Relaxed surfaces of AgSi2AlAs4 (I-4)

Miller indices refer to the conventional cell with roughly a = 5.7 Å, c = 11.0 Å. A slab's termination, or an adsorbate's site, needn't be the most stable one. Unless it was free, the lattice is the bulk crystal's, which may come from another functional.

A (100) slab (4 Ag, 4 Al, 16 As and 8 Si atoms), relaxed in r2SCAN with the first 16 atoms held:
32
Lattice="5.6927 0 0 0 10.9969 0 0 0 27.1802" pbc="T T F"
As 4.241 1.385 11.35
As 1.542 9.612 11.441
As 1.304 4.114 11.498
As 4.298 6.883 11.589
Ag 0 0 12.893
Al 2.846 2.749 12.893
Si 0 5.498 12.893
Si 2.846 8.248 12.893
As 1.395 6.883 14.197
As 4.389 4.114 14.288
As 4.15 9.612 14.344
As 1.451 1.385 14.435
Si 2.846 0 15.739
Si 0 2.749 15.739
Ag 2.846 5.498 15.739
Al 0 8.248 15.739
Ag 5.605 0.051 8.2
As 3.746 9.483 8.603
As 1.553 1.82 8.704
Si 2.745 0.144 9.971
Si 5.556 2.906 10.033
Ag 3.636 4.524 10.158
Al 5.197 8.873 10.419
As 4.417 1.269 17.121
As 1.135 4.053 17.243
As 1.471 9.613 17.247
As 4.591 6.861 17.298
Si 2.435 7.459 17.692
Al 3.214 3.21 17.99
Si 5.655 5.404 18.775
As 1.948 6.419 19.802
As 3.736 4.561 19.974

A (110) slab (3 Ag, 3 Al, 12 As and 6 Si atoms), relaxed in r2SCAN with the first 8 atoms held:
24
Lattice="6.8144 0 0 -2.0589 6.496 0 0 0 24.632" pbc="T T F"
As 3.457 2.378 11.225
Si 3.407 0 11.33
Al -1.029 3.248 11.33
As -0.904 5.73 11.434
Si 0 0 13.342
Ag 2.378 3.248 13.342
As 2.511 5.774 13.278
As 0.01 2.358 13.407
As -0.889 5.544 6.589
As 3.409 2.636 7.28
Al 2.928 0.175 7.86
Si 5.496 3.723 7.927
Ag -1.772 6.203 9.004
As 0.099 2.388 9.28
Si 2.325 3.24 9.304
As 2.447 5.621 9.416
As -0.95 5.61 15.213
Si -1.016 3.235 15.371
Al 1.394 6.426 15.421
As 3.56 2.423 15.494
Si 2.055 3.585 16.779
Ag 6.431 0.203 16.939
As 0.006 2.692 17.389
As 2.152 5.681 17.612

A (102) slab (6 Ag, 6 Al, 24 As and 12 Si atoms), relaxed in r2SCAN with the first 16 atoms held:
48
Lattice="5.6927 0 0 0 15.829 0 0 0 24.453" pbc="T T F"
As 4.389 1.855 11.204
Si 0 3.82 11.231
Al 0 7.777 11.231
As 4.15 9.729 11.243
Ag 0 11.734 11.231
As 4.241 13.806 11.155
Si 0 15.692 11.231
As 4.298 5.72 11.321
As 1.395 3.844 13.132
Ag 2.846 1.773 13.208
Si 2.846 5.73 13.208
As 1.542 7.722 13.181
Si 2.846 9.687 13.208
Al 2.846 13.644 13.208
As 1.304 15.596 13.22
As 1.451 11.587 13.298
As 4.573 5.941 6.596
As 3.878 2.322 6.997
As 4.043 13.7 7.146
As 4.123 9.708 7.336
Ag 5.111 0.179 7.658
Si 5.133 4.031 7.826
Si 5.273 7.725 7.86
Al 5.264 11.831 8.043
Ag 3.308 5.881 8.918
Al 2.864 1.876 9.171
Si 2.933 13.832 9.161
As 1.346 3.976 9.284
As 1.462 7.757 9.251
Si 2.786 9.781 9.291
As 1.626 11.813 9.273
As 1.407 15.688 9.276
As 4.181 5.816 15.135
As 4.329 9.623 15.098
As 4.487 1.668 15.21
Al 5.649 3.82 15.15
As 4.334 13.55 15.216
Si 0.032 15.453 15.203
Si 0.046 11.603 15.278
Ag 0.442 7.623 15.529
Si 2.417 1.777 16.1
Si 2.354 5.818 16.6
Al 2.367 9.539 16.674
Ag 2.345 13.411 16.813
As 1.426 3.709 17.126
As 1.355 15.791 17.082
As 0.948 11.356 17.39
As 1.654 7.524 17.893

A (103) slab (8 Ag, 8 Al, 32 As and 16 Si atoms), relaxed in r2SCAN with the first 22 atoms held:
64
Lattice="10.5475 0 0 3.0724 10.9629 0 0 0 26.7279" pbc="T T F"
As 4.252 0.41 11.445
As 5.788 5.892 11.445
Ag 7.269 3.875 11.823
Ag 8.805 9.356 11.823
As 9.631 4.72 12.152
As 11.167 10.202 12.152
Si 11.007 2.827 12.593
Si 12.543 8.309 12.593
As 2.697 3.554 12.955
As 4.234 9.036 12.955
Si 4.197 1.78 13.364
Si 5.733 7.261 13.364
As 6.35 2.625 13.822
As 7.887 8.106 13.822
Al 7.934 0.732 14.134
Al 9.47 6.214 14.134
As 10.191 1.702 14.527
As 11.727 7.183 14.527
Ag 2.66 5.166 14.905
Ag 4.197 10.648 14.905
As 3.486 0.53 15.234
As 5.023 6.012 15.234
As 5.004 0.269 7.696
As 6.029 5.205 7.929
Si 2.695 0.142 8.039
As 11.771 10.299 8.149
As 10.397 4.515 8.233
Ag 1.489 2.355 8.564
Al 8.07 4.033 8.748
Al 9.552 9.583 8.767
As 4.073 3.787 8.872
Ag 2.688 8.469 9.03
As 5.167 9.005 8.972
Si 6.496 7.004 9.492
Si 5.074 1.711 9.559
As 8.78 7.571 9.861
As 7.322 2.146 10.013
Si 8.842 0.372 10.202
Si 10.372 5.791 10.171
As 0.429 1.351 10.718
As 1.94 6.773 10.721
Al 3.556 4.923 11.02
Al 5.041 10.422 11.043
Si 7.977 9.593 15.638
Si 6.362 4.128 15.679
As 8.584 4.895 16.086
As 10.202 10.371 16.103
Si 9.922 2.997 16.459
Si 11.668 8.503 16.482
As 1.639 3.631 16.769
As 3.378 9.123 16.875
Al 3.494 2.077 17.176
Al 5.11 7.373 17.266
Si 2.288 5.593 17.67
Ag 9.05 6.757 17.736
As 7.255 8.578 17.668
Si 0.565 0.23 17.759
As 5.471 3.442 17.785
Ag 6.619 0.875 18.169
As 9.325 1.638 18.256
As 11.408 7.261 18.456
As 4.369 5.496 18.778
Si 7.543 10.65 18.805
As 2.456 0.834 19.076

A (211) slab (5 Ag, 5 Al, 20 As and 10 Si atoms), relaxed in r2SCAN with the first 15 atoms held:
40
Lattice="6.8144 0 0 -0.3189 10.5426 0 0 0 26.5162" pbc="T T F"
As 5.592 2.981 11.116
Si 6.496 9.006 11.54
As 4.251 9.648 11.876
Al 5.466 5.235 12.16
As 3.138 5.999 12.589
Ag 4.437 1.465 12.781
As 2.069 2.312 13.061
Si 3.088 8.237 13.401
As 0.836 8.985 13.597
Si 2.059 4.467 14.021
As 6.629 5.11 14.356
Al 1.029 0.697 14.641
As 5.516 1.461 15.069
Ag 6.496 7.469 15.261
As 4.128 8.316 15.541
As 5.009 4.637 7.585
As 4.022 1.005 7.809
As 3.187 7.841 8.107
Ag 6.398 0.596 8.343
Al -0.043 3.207 8.497
Si 4.792 6.545 9.01
Si 4.141 2.945 9.054
Al 3.27 9.813 9.581
As 2.032 3.776 9.652
Ag 2.38 6.391 10.121
As 0.885 10.51 10.122
As 6.577 6.834 10.57
Si 1.02 2.177 11.025
Si 5.505 3.703 15.947
As 3.231 4.445 16.119
Si 4.104 10.411 16.524
As 2.133 0.426 16.844
Al 3.22 6.771 17.192
Si 0.528 8.94 17.287
Ag 1.625 2.879 17.394
Si 6.597 6.447 17.673
As 6.338 4.135 18.061
As 5.412 9.783 18.475
As 1.556 7.475 18.864
As 4.863 7.399 18.957

A (121) slab (5 Ag, 5 Al, 20 As and 10 Si atoms), relaxed in r2SCAN with the first 14 atoms held:
40
Lattice="6.8144 0 0 0.3189 10.5426 0 0 0 26.3973" pbc="T T F"
Ag 2.378 4.539 11.136
As 3.6 8.977 11.368
Si 1.348 8.309 11.757
As 2.244 2.229 12.16
Si 6.814 1.537 12.377
As 1.299 6.151 12.761
Al 5.785 5.307 12.997
As 0.309 9.876 13.217
Ag 4.756 9.078 13.617
As 5.659 2.973 13.848
Si 3.407 2.305 14.237
As 4.622 6.768 14.641
Si 2.378 6.076 14.857
As 3.357 0.147 15.241
As 4.378 4.367 7.461
As 3.809 6.818 7.779
As 2.828 0.844 8.02
Si 2.64 3.056 8.352
As 0.862 4.426 8.585
Ag 0.563 0.231 8.945
Al 1.852 6.496 9.22
Si 5.604 3.792 9.457
As 0.256 8.307 9.646
Si 4.81 7.462 9.867
As 5.665 1.558 10.27
Al 3.3 0.754 10.442
As 4.736 5.383 10.903
Al 1.388 9.82 15.444
As 2.31 3.857 15.677
As 1.094 7.488 16.229
Ag 6.64 3.193 16.36
Si 5.637 6.881 16.809
As 6.728 0.661 17.042
Si 4.442 0.119 17.372
Al 4.044 3.618 17.475
Ag 2.767 7.771 18.005
As 5.852 4.988 18.147
As 5.059 8.544 18.402
Si 0.927 1.948 18.71
As 3.365 1.672 18.806
